Relaxed structures from a DFT study of Co on Zn's site at the inversion domain boundary of the type IDB* on (10-10) in ZnO (P63mc)

They can include metastable forms and reference structures, such as a clean host or a free molecule. Learned potentials proposed many of the starting structures, and made any amorphous part.

A guest at one site (CoO144Zn143, net moment 3 μB), relaxed in r2SCAN:
288
Lattice="9.7068 0 0 0 10.4233 0 0 0 33.7427" pbc="T T T"
O 3.239 3.211 0.872
O 6.471 3.21 0.875
O 9.703 3.211 0.872
Zn -0.001 5.189 0.876
Zn 3.236 5.188 0.876
Zn 6.471 5.188 0.876
O 0 8.422 0.874
O 3.235 8.421 0.874
O 6.471 8.422 0.874
Zn 0 10.401 0.877
Zn 3.234 10.401 0.877
Zn 6.471 10.4 0.876
O 1.617 0.602 1.81
O 4.853 0.604 1.809
O 8.088 0.604 1.809
Co 1.617 2.587 1.807
Zn 4.853 2.582 1.807
Zn 8.088 2.582 1.806
O 1.618 5.814 1.809
O 4.853 5.816 1.81
O 8.089 5.816 1.81
Zn 1.618 7.794 1.807
Zn 4.853 7.794 1.807
Zn 8.089 7.794 1.806
O 1.617 3.212 3.68
O 4.853 3.21 3.675
O 8.088 3.21 3.675
Zn 1.617 5.189 3.68
Zn 4.853 5.189 3.679
Zn 8.089 5.189 3.679
O 1.617 8.422 3.675
O 4.853 8.422 3.676
O 8.088 8.422 3.675
Zn 1.617 10.402 3.678
Zn 4.853 10.401 3.679
Zn 8.088 10.401 3.679
O -0.001 0.604 4.61
O 3.235 0.604 4.61
O 6.471 0.604 4.61
Zn -0.001 2.578 4.602
Zn 3.235 2.578 4.602
Zn 6.471 2.579 4.602
O -0.001 5.816 4.61
O 3.236 5.816 4.61
O 6.471 5.815 4.61
Zn -0.001 7.791 4.602
Zn 3.235 7.791 4.602
Zn 6.471 7.79 4.602
O -0.001 3.216 6.472
O 3.235 3.216 6.472
O 6.471 3.216 6.472
Zn -0.001 5.197 6.489
Zn 3.235 5.197 6.489
Zn 6.471 5.197 6.489
O 0 8.428 6.472
O 3.235 8.428 6.473
O 6.471 8.428 6.472
Zn -0.001 10.409 6.489
Zn 3.235 10.409 6.489
Zn 6.471 10.409 6.489
O 1.617 0.589 7.4
O 4.853 0.588 7.4
O 8.088 0.588 7.4
Zn 1.617 2.618 7.385
Zn 4.853 2.618 7.385
Zn 8.088 2.618 7.385
O 1.617 5.8 7.4
O 4.853 5.8 7.4
O 8.089 5.8 7.4
Zn 1.617 7.829 7.385
Zn 4.853 7.829 7.385
Zn 8.089 7.829 7.385
Zn 1.617 0.63 9.368
Zn 4.853 0.63 9.368
Zn 8.089 0.63 9.369
O 1.617 2.659 9.353
O 4.853 2.659 9.353
O 8.089 2.659 9.353
Zn 1.617 5.841 9.368
Zn 4.853 5.841 9.369
Zn 8.089 5.841 9.369
O 1.617 7.871 9.353
O 4.853 7.871 9.353
O 8.089 7.871 9.353
O 0 0.031 10.281
O 3.235 0.031 10.281
O 6.471 0.031 10.281
Zn 0 3.262 10.265
Zn 3.235 3.262 10.265
Zn 6.471 3.262 10.265
O 0 5.243 10.281
O 3.235 5.243 10.281
O 6.471 5.243 10.281
Zn 0 8.473 10.265
Zn 3.235 8.474 10.265
Zn 6.471 8.473 10.265
O 0 2.644 12.143
O 3.235 2.644 12.143
O 6.471 2.644 12.143
O 0 7.855 12.143
O 3.235 7.855 12.143
O 6.471 7.855 12.143
Zn 0 0.669 12.151
Zn 3.235 0.669 12.151
Zn 6.471 0.669 12.151
Zn 0 5.88 12.151
Zn 3.235 5.88 12.151
Zn 6.471 5.88 12.152
O 1.618 0.037 13.078
O 4.853 0.037 13.078
O 8.089 0.037 13.078
Zn 1.618 3.27 13.074
Zn 4.853 3.27 13.074
Zn 8.089 3.27 13.074
O 1.618 5.249 13.078
O 4.853 5.249 13.078
O 8.089 5.249 13.078
Zn 1.618 8.481 13.074
Zn 4.853 8.481 13.074
Zn 8.089 8.481 13.074
Zn 1.618 0.665 14.947
Zn 4.853 0.665 14.947
Zn 8.089 0.665 14.947
O 1.618 2.643 14.944
O 4.853 2.643 14.944
O 8.089 2.643 14.944
Zn 1.618 5.877 14.947
Zn 4.853 5.877 14.947
Zn 8.089 5.877 14.947
O 1.618 7.855 14.944
O 4.853 7.855 14.944
O 8.089 7.855 14.944
O 0 0.037 15.879
O 3.236 0.037 15.879
O 6.471 0.037 15.879
Zn 0 3.27 15.877
Zn 3.236 3.27 15.877
Zn 6.471 3.27 15.877
O 0 5.249 15.879
O 3.236 5.249 15.879
O 6.471 5.249 15.879
Zn 0 8.482 15.877
Zn 3.236 8.482 15.877
Zn 6.471 8.482 15.877
Zn 0 0.665 17.748
Zn 3.236 0.665 17.748
Zn 6.471 0.665 17.748
O 0 2.643 17.746
O 3.236 2.643 17.746
O 6.471 2.643 17.746
Zn 0 5.876 17.748
Zn 3.236 5.876 17.748
Zn 6.471 5.876 17.748
O 0 7.855 17.746
O 3.236 7.855 17.746
O 6.471 7.855 17.746
O 1.618 0.038 18.681
O 4.853 0.038 18.681
O 8.089 0.038 18.681
Zn 1.618 3.271 18.678
Zn 4.853 3.271 18.678
Zn 8.089 3.271 18.678
O 1.618 5.249 18.681
O 4.853 5.249 18.681
O 8.089 5.249 18.681
Zn 1.618 8.483 18.678
Zn 4.853 8.483 18.678
Zn 8.089 8.483 18.678
O 1.618 2.643 20.547
O 4.853 2.643 20.547
O 8.089 2.643 20.547
O 1.618 7.854 20.547
O 4.853 7.854 20.547
O 8.089 7.854 20.547
Zn 1.618 0.664 20.551
Zn 4.853 0.664 20.551
Zn 8.089 0.664 20.551
Zn 1.618 5.875 20.551
Zn 4.853 5.875 20.551
Zn 8.089 5.875 20.551
O 0 0.038 21.482
O 3.236 0.038 21.482
O 6.471 0.038 21.482
Zn 0 3.274 21.473
Zn 3.236 3.274 21.473
Zn 6.471 3.274 21.473
O 0 5.249 21.482
O 3.236 5.249 21.482
O 6.471 5.249 21.482
Zn 0 8.486 21.473
Zn 3.236 8.486 21.473
Zn 6.471 8.486 21.473
O 0 2.637 23.344
O 3.236 2.637 23.344
O 6.471 2.637 23.344
O 0 7.848 23.344
O 3.236 7.848 23.344
O 6.471 7.848 23.344
Zn 0 0.656 23.36
Zn 3.236 0.656 23.36
Zn 6.471 0.656 23.36
Zn 0 5.867 23.36
Zn 3.236 5.867 23.36
Zn 6.471 5.867 23.36
O 1.618 0.053 24.271
O 4.853 0.053 24.271
O 8.089 0.053 24.271
Zn 1.618 3.235 24.256
Zn 4.853 3.235 24.256
Zn 8.089 3.235 24.256
O 1.618 5.264 24.271
O 4.853 5.264 24.271
O 8.089 5.265 24.271
Zn 1.618 8.447 24.256
Zn 4.853 8.447 24.256
Zn 8.089 8.447 24.256
Zn 1.618 0.012 26.24
Zn 4.853 0.012 26.24
Zn 8.089 0.012 26.24
O 1.618 3.194 26.225
O 4.853 3.194 26.225
O 8.089 3.194 26.225
Zn 1.618 5.223 26.24
Zn 4.853 5.223 26.24
Zn 8.089 5.223 26.24
O 1.618 8.406 26.225
O 4.853 8.406 26.225
O 8.089 8.406 26.225
Zn 0 2.591 27.136
Zn 3.235 2.591 27.136
Zn 6.471 2.591 27.136
Zn 0 7.803 27.136
Zn 3.236 7.803 27.136
Zn 6.471 7.803 27.136
O 0 0.61 27.152
O 3.235 0.61 27.152
O 6.471 0.61 27.152
O 0 5.822 27.152
O 3.236 5.822 27.152
O 6.471 5.822 27.152
O 0 3.209 29.014
O 3.235 3.209 29.014
O 6.471 3.209 29.014
Zn 0 5.184 29.023
Zn 3.236 5.184 29.023
Zn 6.471 5.184 29.023
O 0 8.421 29.014
O 3.235 8.421 29.014
O 6.471 8.421 29.014
Zn 0 10.396 29.023
Zn 3.235 10.396 29.023
Zn 6.471 10.396 29.023
O 1.618 0.604 29.949
O 4.853 0.604 29.949
O 8.089 0.604 29.949
Zn 1.618 2.583 29.945
Zn 4.853 2.583 29.945
Zn 8.089 2.583 29.945
O 1.618 5.816 29.949
O 4.853 5.816 29.949
O 8.089 5.816 29.949
Zn 1.618 7.795 29.945
Zn 4.853 7.795 29.945
Zn 8.089 7.795 29.945
O 1.617 3.209 31.815
O 4.853 3.209 31.815
O 8.089 3.21 31.815
Zn 1.618 5.188 31.818
Zn 4.853 5.188 31.818
Zn 8.089 5.188 31.818
O 1.618 8.422 31.815
O 4.853 8.421 31.815
O 8.089 8.421 31.815
Zn 1.618 10.4 31.818
Zn 4.853 10.399 31.818
Zn 8.088 10.399 31.818
Zn -0.001 2.582 32.748
Zn 3.236 2.582 32.748
Zn 6.471 2.583 32.749
Zn 0 7.795 32.748
Zn 3.235 7.795 32.749
Zn 6.471 7.794 32.749
O 0 0.604 32.75
O 3.235 0.604 32.751
O 6.471 0.604 32.75
O 0 5.816 32.75
O 3.235 5.816 32.75
O 6.471 5.815 32.751

A guest at one site (CoO144Zn143, net moment 3 μB), relaxed in r2SCAN:
288
Lattice="9.7068 0 0 0 10.4233 0 0 0 33.7427" pbc="T T T"
O 0 3.211 0.874
O 3.236 3.211 0.874
O 6.471 3.211 0.874
Zn 0 5.189 0.876
Zn 3.236 5.189 0.876
Zn 6.471 5.189 0.877
O 0 8.422 0.875
O 3.236 8.422 0.875
O 6.471 8.422 0.875
Zn 0 10.401 0.876
Zn 3.236 10.401 0.876
Zn 6.471 10.401 0.877
O 1.618 0.605 1.809
O 4.853 0.605 1.81
O 8.089 0.605 1.81
Zn 1.618 2.583 1.805
Zn 4.853 2.583 1.806
Zn 8.089 2.583 1.806
O 1.618 5.816 1.809
O 4.853 5.816 1.81
O 8.089 5.816 1.81
Zn 1.618 7.794 1.807
Zn 4.853 7.794 1.808
Zn 8.089 7.794 1.808
O 1.618 3.211 3.673
O 4.853 3.211 3.675
O 8.089 3.211 3.675
Zn 1.618 5.191 3.68
Zn 4.853 5.19 3.68
Zn 8.09 5.19 3.68
O 1.618 8.423 3.676
O 4.853 8.423 3.676
O 8.089 8.423 3.676
Zn 1.618 10.402 3.678
Zn 4.853 10.402 3.68
Zn 8.089 10.402 3.68
O 0.001 0.604 4.611
O 3.235 0.604 4.611
O 6.471 0.605 4.611
Zn 0.001 2.579 4.601
Zn 3.235 2.579 4.601
Zn 6.471 2.58 4.602
O 0 5.818 4.61
O 3.235 5.818 4.61
O 6.471 5.816 4.61
Zn 0 7.792 4.603
Zn 3.235 7.792 4.603
Zn 6.471 7.791 4.603
O 0.001 3.22 6.468
O 3.235 3.22 6.468
O 6.471 3.217 6.473
Zn 0.001 5.197 6.489
Zn 3.235 5.197 6.489
Zn 6.471 5.198 6.489
O 0.001 8.431 6.474
O 3.235 8.431 6.474
O 6.471 8.43 6.473
Zn 0.001 10.412 6.49
Zn 3.234 10.412 6.49
Zn 6.471 10.41 6.489
O 1.618 0.587 7.41
O 4.853 0.591 7.399
O 8.09 0.591 7.399
Co 1.618 2.607 7.386
Zn 4.851 2.62 7.382
Zn 8.091 2.62 7.382
O 1.618 5.802 7.4
O 4.853 5.801 7.4
O 8.089 5.801 7.4
Zn 1.618 7.831 7.387
Zn 4.853 7.83 7.385
Zn 8.089 7.83 7.385
Zn 1.618 0.623 9.378
Zn 4.853 0.63 9.368
Zn 8.089 0.63 9.368
O 1.618 2.647 9.359
O 4.852 2.66 9.351
O 8.09 2.66 9.351
Zn 1.618 5.839 9.368
Zn 4.853 5.84 9.368
Zn 8.089 5.84 9.368
O 1.618 7.869 9.355
O 4.854 7.869 9.354
O 8.089 7.869 9.354
O 3.239 0.027 10.284
O 6.471 0.031 10.28
O 9.703 0.027 10.284
Zn 0.001 3.26 10.265
Zn 3.234 3.26 10.265
Zn 6.471 3.26 10.263
O 0.001 5.24 10.281
O 3.235 5.24 10.281
O 6.471 5.241 10.281
Zn -0.001 8.47 10.266
Zn 3.237 8.47 10.266
Zn 6.471 8.473 10.265
O 0 2.642 12.143
O 3.236 2.642 12.143
O 6.471 2.642 12.141
O 0 7.852 12.145
O 3.236 7.852 12.145
O 6.471 7.854 12.143
Zn -0.001 0.667 12.154
Zn 3.237 0.667 12.154
Zn 6.471 0.667 12.151
Zn 0 5.877 12.152
Zn 3.236 5.877 12.152
Zn 6.471 5.879 12.151
O 1.618 0.035 13.079
O 4.854 0.035 13.079
O 8.088 0.035 13.079
Zn 1.618 3.267 13.074
Zn 4.854 3.268 13.074
Zn 8.088 3.268 13.074
O 1.618 5.246 13.078
O 4.854 5.247 13.078
O 8.089 5.247 13.078
Zn 1.618 8.479 13.075
Zn 4.854 8.479 13.075
Zn 8.089 8.479 13.075
Zn 1.618 0.663 14.948
Zn 4.854 0.664 14.948
Zn 8.089 0.664 14.948
O 1.618 2.641 14.944
O 4.854 2.642 14.944
O 8.089 2.642 14.944
Zn 1.618 5.875 14.947
Zn 4.854 5.875 14.947
Zn 8.089 5.875 14.947
O 1.618 7.853 14.945
O 4.854 7.853 14.945
O 8.089 7.853 14.945
O 0 0.036 15.88
O 3.236 0.036 15.88
O 6.471 0.036 15.88
Zn 0 3.269 15.877
Zn 3.236 3.269 15.877
Zn 6.471 3.269 15.878
O 0 5.247 15.879
O 3.236 5.247 15.879
O 6.471 5.247 15.88
Zn 0 8.48 15.878
Zn 3.236 8.48 15.878
Zn 6.471 8.48 15.878
Zn 0 0.663 17.748
Zn 3.236 0.663 17.748
Zn 6.471 0.663 17.749
O 0 2.642 17.746
O 3.236 2.642 17.746
O 6.471 2.642 17.746
Zn 0 5.875 17.748
Zn 3.236 5.875 17.748
Zn 6.471 5.875 17.748
O 0 7.853 17.746
O 3.236 7.853 17.746
O 6.471 7.853 17.746
O 1.618 0.036 18.681
O 4.853 0.036 18.681
O 8.089 0.036 18.681
Zn 1.618 3.27 18.678
Zn 4.853 3.27 18.678
Zn 8.089 3.27 18.678
O 1.618 5.248 18.681
O 4.854 5.248 18.681
O 8.089 5.248 18.681
Zn 1.618 8.481 18.678
Zn 4.854 8.481 18.679
Zn 8.089 8.481 18.679
O 1.618 2.642 20.547
O 4.854 2.642 20.547
O 8.089 2.642 20.547
O 1.618 7.853 20.547
O 4.854 7.853 20.547
O 8.089 7.853 20.547
Zn 1.618 0.663 20.551
Zn 4.853 0.663 20.551
Zn 8.089 0.663 20.551
Zn 1.618 5.874 20.551
Zn 4.854 5.874 20.551
Zn 8.089 5.874 20.551
O 0 0.037 21.482
O 3.236 0.037 21.482
O 6.471 0.037 21.482
Zn 0 3.273 21.474
Zn 3.236 3.273 21.474
Zn 6.471 3.273 21.474
O 0 5.248 21.482
O 3.236 5.248 21.482
O 6.471 5.248 21.482
Zn 0 8.485 21.474
Zn 3.236 8.485 21.474
Zn 6.471 8.485 21.474
O 0 2.636 23.344
O 3.236 2.636 23.344
O 6.471 2.636 23.344
O 0 7.848 23.344
O 3.236 7.848 23.344
O 6.471 7.848 23.344
Zn 0 0.655 23.361
Zn 3.236 0.655 23.361
Zn 6.471 0.655 23.361
Zn 0 5.867 23.36
Zn 3.236 5.867 23.36
Zn 6.471 5.867 23.36
O 1.618 0.052 24.272
O 4.854 0.052 24.272
O 8.089 0.052 24.272
Zn 1.618 3.235 24.257
Zn 4.854 3.235 24.257
Zn 8.089 3.235 24.257
O 1.618 5.264 24.272
O 4.854 5.264 24.272
O 8.089 5.264 24.272
Zn 1.618 8.446 24.257
Zn 4.854 8.446 24.257
Zn 8.089 8.446 24.257
Zn 1.618 0.011 26.24
Zn 4.853 0.011 26.24
Zn 8.089 0.011 26.24
O 1.618 3.194 26.225
O 4.853 3.194 26.225
O 8.089 3.194 26.225
Zn 1.618 5.223 26.24
Zn 4.853 5.223 26.24
Zn 8.089 5.223 26.24
O 1.618 8.405 26.225
O 4.853 8.405 26.225
O 8.089 8.405 26.225
Zn 0 2.591 27.136
Zn 3.236 2.591 27.136
Zn 6.471 2.591 27.136
Zn 0 7.803 27.137
Zn 3.236 7.803 27.137
Zn 6.471 7.803 27.136
O 0 0.61 27.153
O 3.236 0.61 27.153
O 6.471 0.61 27.153
O 0 5.822 27.153
O 3.236 5.822 27.153
O 6.471 5.822 27.153
O 0 3.209 29.015
O 3.236 3.209 29.015
O 6.471 3.209 29.014
Zn 0 5.185 29.023
Zn 3.236 5.185 29.023
Zn 6.471 5.185 29.023
O 0 8.421 29.015
O 3.236 8.421 29.015
O 6.471 8.421 29.015
Zn 0 10.396 29.023
Zn 3.236 10.396 29.023
Zn 6.471 10.396 29.023
O 1.618 0.604 29.95
O 4.854 0.604 29.95
O 8.089 0.604 29.95
Zn 1.618 2.583 29.945
Zn 4.854 2.583 29.945
Zn 8.089 2.583 29.945
O 1.618 5.816 29.95
O 4.854 5.816 29.95
O 8.089 5.816 29.95
Zn 1.618 7.795 29.946
Zn 4.854 7.795 29.946
Zn 8.089 7.795 29.946
O 1.618 3.21 31.815
O 4.854 3.21 31.815
O 8.089 3.21 31.815
Zn 1.618 5.188 31.818
Zn 4.854 5.188 31.818
Zn 8.089 5.188 31.818
O 1.618 8.422 31.816
O 4.854 8.422 31.816
O 8.089 8.422 31.816
Zn 1.618 10.4 31.818
Zn 4.854 10.4 31.818
Zn 8.089 10.4 31.818
Zn 0 2.583 32.748
Zn 3.236 2.583 32.748
Zn 6.471 2.583 32.749
Zn 0 7.795 32.749
Zn 3.236 7.795 32.749
Zn 6.471 7.795 32.749
O 0 0.604 32.751
O 3.236 0.604 32.751
O 6.471 0.604 32.751
O 0 5.816 32.751
O 3.236 5.816 32.751
O 6.471 5.816 32.751

A guest at one site (CoO144Zn143, net moment 3 μB), relaxed in r2SCAN:
288
Lattice="9.7068 0 0 0 10.4233 0 0 0 33.7427" pbc="T T T"
O 0 3.21 0.874
O 3.236 3.21 0.874
O 6.471 3.21 0.874
Zn 0 5.188 0.876
Zn 3.236 5.188 0.876
Zn 6.471 5.188 0.876
O 0 8.422 0.874
O 3.236 8.421 0.874
O 6.471 8.421 0.874
Zn 0 10.4 0.876
Zn 3.236 10.4 0.876
Zn 6.471 10.4 0.876
O 1.618 0.604 1.809
O 4.853 0.604 1.809
O 8.089 0.604 1.809
Zn 1.618 2.582 1.806
Zn 4.853 2.582 1.807
Zn 8.089 2.582 1.806
O 1.618 5.816 1.809
O 4.853 5.815 1.81
O 8.089 5.816 1.809
Zn 1.618 7.794 1.807
Zn 4.853 7.793 1.807
Zn 8.089 7.794 1.807
O 1.619 3.211 3.675
O 4.853 3.21 3.675
O 8.088 3.211 3.675
Zn 1.618 5.189 3.679
Zn 4.853 5.189 3.679
Zn 8.089 5.189 3.679
O 1.618 8.422 3.676
O 4.853 8.422 3.676
O 8.089 8.422 3.676
Zn 1.618 10.401 3.678
Zn 4.853 10.4 3.679
Zn 8.089 10.401 3.678
O 0 0.607 4.604
O 3.235 0.603 4.61
O 6.471 0.603 4.61
Zn 0 2.58 4.6
Zn 3.236 2.578 4.602
Zn 6.471 2.578 4.602
O 0 5.814 4.61
O 3.236 5.815 4.611
O 6.471 5.815 4.611
Zn 0 7.79 4.602
Zn 3.236 7.79 4.602
Zn 6.471 7.79 4.602
O 0 3.215 6.472
O 3.236 3.216 6.472
O 6.471 3.216 6.472
Zn 0 5.197 6.489
Zn 3.236 5.196 6.489
Zn 6.471 5.196 6.489
O 0 8.423 6.473
O 3.236 8.427 6.473
O 6.471 8.427 6.473
Co 0 10.408 6.484
Zn 3.235 10.408 6.489
Zn 6.472 10.408 6.489
O 1.62 0.588 7.401
O 4.854 0.587 7.4
O 8.087 0.588 7.401
Zn 1.618 2.616 7.385
Zn 4.853 2.617 7.385
Zn 8.089 2.616 7.385
O 1.618 5.799 7.401
O 4.853 5.799 7.4
O 8.089 5.799 7.401
Zn 1.618 7.829 7.385
Zn 4.853 7.828 7.385
Zn 8.089 7.829 7.385
Zn 1.618 0.628 9.369
Zn 4.853 0.629 9.368
Zn 8.089 0.628 9.369
O 1.618 2.657 9.354
O 4.853 2.658 9.353
O 8.089 2.657 9.354
Zn 1.618 5.841 9.369
Zn 4.853 5.84 9.369
Zn 8.089 5.841 9.369
O 1.618 7.87 9.354
O 4.853 7.87 9.354
O 8.089 7.87 9.354
O 0 0.031 10.282
O 3.236 0.03 10.282
O 6.471 0.03 10.282
Zn 0 3.261 10.265
Zn 3.236 3.261 10.265
Zn 6.471 3.261 10.265
O 0 5.242 10.281
O 3.236 5.242 10.281
O 6.471 5.242 10.281
Zn 0 8.473 10.265
Zn 3.236 8.473 10.265
Zn 6.471 8.473 10.265
O 0 2.643 12.144
O 3.236 2.643 12.143
O 6.471 2.643 12.143
O 0 7.854 12.143
O 3.236 7.854 12.143
O 6.471 7.854 12.143
Zn 0 0.668 12.152
Zn 3.236 0.668 12.152
Zn 6.471 0.668 12.152
Zn 0 5.879 12.152
Zn 3.236 5.879 12.152
Zn 6.471 5.879 12.152
O 1.618 0.036 13.078
O 4.853 0.036 13.079
O 8.089 0.036 13.078
Zn 1.618 3.269 13.074
Zn 4.853 3.269 13.074
Zn 8.089 3.269 13.074
O 1.618 5.248 13.078
O 4.853 5.248 13.078
O 8.089 5.248 13.078
Zn 1.618 8.481 13.074
Zn 4.853 8.481 13.074
Zn 8.089 8.481 13.074
Zn 1.618 0.665 14.947
Zn 4.853 0.665 14.947
Zn 8.089 0.665 14.947
O 1.618 2.643 14.944
O 4.853 2.643 14.944
O 8.089 2.643 14.944
Zn 1.618 5.876 14.947
Zn 4.853 5.876 14.947
Zn 8.089 5.876 14.947
O 1.618 7.854 14.944
O 4.853 7.854 14.944
O 8.089 7.854 14.944
O 0 0.037 15.879
O 3.236 0.037 15.88
O 6.471 0.037 15.88
Zn 0 3.27 15.877
Zn 3.236 3.27 15.877
Zn 6.471 3.27 15.877
O 0 5.248 15.879
O 3.236 5.248 15.879
O 6.471 5.248 15.879
Zn 0 8.481 15.877
Zn 3.236 8.481 15.877
Zn 6.471 8.481 15.877
Zn 0 0.664 17.748
Zn 3.236 0.664 17.748
Zn 6.471 0.664 17.748
O 0 2.643 17.746
O 3.236 2.643 17.746
O 6.471 2.643 17.746
Zn 0 5.876 17.748
Zn 3.236 5.876 17.748
Zn 6.471 5.876 17.748
O 0 7.854 17.746
O 3.236 7.854 17.746
O 6.471 7.854 17.746
O 1.618 0.037 18.681
O 4.853 0.037 18.681
O 8.089 0.037 18.681
Zn 1.618 3.271 18.678
Zn 4.853 3.271 18.678
Zn 8.089 3.271 18.678
O 1.618 5.249 18.681
O 4.853 5.249 18.681
O 8.089 5.249 18.681
Zn 1.618 8.482 18.678
Zn 4.853 8.482 18.678
Zn 8.089 8.482 18.678
O 1.618 2.642 20.547
O 4.853 2.642 20.547
O 8.089 2.642 20.547
O 1.618 7.854 20.547
O 4.853 7.854 20.547
O 8.089 7.854 20.547
Zn 1.618 0.663 20.551
Zn 4.853 0.663 20.551
Zn 8.089 0.663 20.551
Zn 1.618 5.875 20.551
Zn 4.853 5.875 20.551
Zn 8.089 5.875 20.551
O 0 0.037 21.482
O 3.236 0.037 21.482
O 6.471 0.037 21.482
Zn 0 3.274 21.473
Zn 3.236 3.274 21.473
Zn 6.471 3.274 21.473
O 0 5.249 21.482
O 3.236 5.249 21.482
O 6.471 5.249 21.482
Zn 0 8.486 21.473
Zn 3.236 8.486 21.473
Zn 6.471 8.486 21.473
O 0 2.636 23.344
O 3.236 2.636 23.344
O 6.471 2.636 23.344
O 0 7.848 23.344
O 3.236 7.848 23.344
O 6.471 7.848 23.344
Zn 0 0.656 23.36
Zn 3.236 0.656 23.36
Zn 6.471 0.656 23.36
Zn 0 5.867 23.36
Zn 3.236 5.867 23.36
Zn 6.471 5.867 23.36
O 1.618 0.053 24.271
O 4.853 0.053 24.271
O 8.089 0.053 24.271
Zn 1.618 3.235 24.256
Zn 4.853 3.235 24.256
Zn 8.089 3.235 24.256
O 1.618 5.264 24.271
O 4.853 5.264 24.271
O 8.089 5.264 24.271
Zn 1.618 8.447 24.256
Zn 4.853 8.447 24.256
Zn 8.089 8.447 24.256
Zn 1.618 0.011 26.24
Zn 4.853 0.011 26.24
Zn 8.089 0.011 26.24
O 1.618 3.194 26.225
O 4.853 3.194 26.225
O 8.089 3.194 26.225
Zn 1.618 5.223 26.24
Zn 4.853 5.223 26.24
Zn 8.089 5.223 26.24
O 1.618 8.406 26.225
O 4.853 8.406 26.225
O 8.089 8.406 26.225
Zn 0 2.591 27.136
Zn 3.236 2.591 27.136
Zn 6.471 2.591 27.136
Zn 0 7.803 27.136
Zn 3.236 7.803 27.136
Zn 6.471 7.803 27.136
O 0 0.61 27.152
O 3.236 0.61 27.152
O 6.471 0.61 27.152
O 0 5.822 27.152
O 3.236 5.822 27.152
O 6.471 5.822 27.152
O 0 3.209 29.014
O 3.236 3.209 29.014
O 6.471 3.209 29.014
Zn 0 5.184 29.023
Zn 3.236 5.184 29.023
Zn 6.471 5.184 29.023
O 0 8.421 29.014
O 3.236 8.421 29.014
O 6.471 8.421 29.014
Zn 0 10.396 29.023
Zn 3.236 10.396 29.023
Zn 6.471 10.396 29.023
O 1.618 0.604 29.949
O 4.853 0.604 29.949
O 8.089 0.604 29.949
Zn 1.618 2.583 29.945
Zn 4.853 2.583 29.945
Zn 8.089 2.583 29.945
O 1.618 5.816 29.949
O 4.853 5.816 29.949
O 8.089 5.816 29.949
Zn 1.618 7.795 29.945
Zn 4.853 7.795 29.945
Zn 8.089 7.795 29.945
O 1.618 3.21 31.815
O 4.853 3.21 31.815
O 8.089 3.21 31.815
Zn 1.618 5.188 31.818
Zn 4.853 5.188 31.818
Zn 8.089 5.188 31.818
O 1.618 8.421 31.815
O 4.853 8.421 31.815
O 8.089 8.421 31.815
Zn 1.618 10.399 31.818
Zn 4.853 10.399 31.818
Zn 8.089 10.399 31.818
Zn 0 2.582 32.748
Zn 3.236 2.582 32.748
Zn 6.471 2.582 32.748
Zn 0 7.794 32.749
Zn 3.236 7.794 32.749
Zn 6.471 7.794 32.749
O 0 0.604 32.75
O 3.236 0.604 32.75
O 6.471 0.604 32.75
O 0 5.816 32.751
O 3.236 5.816 32.75
O 6.471 5.816 32.75
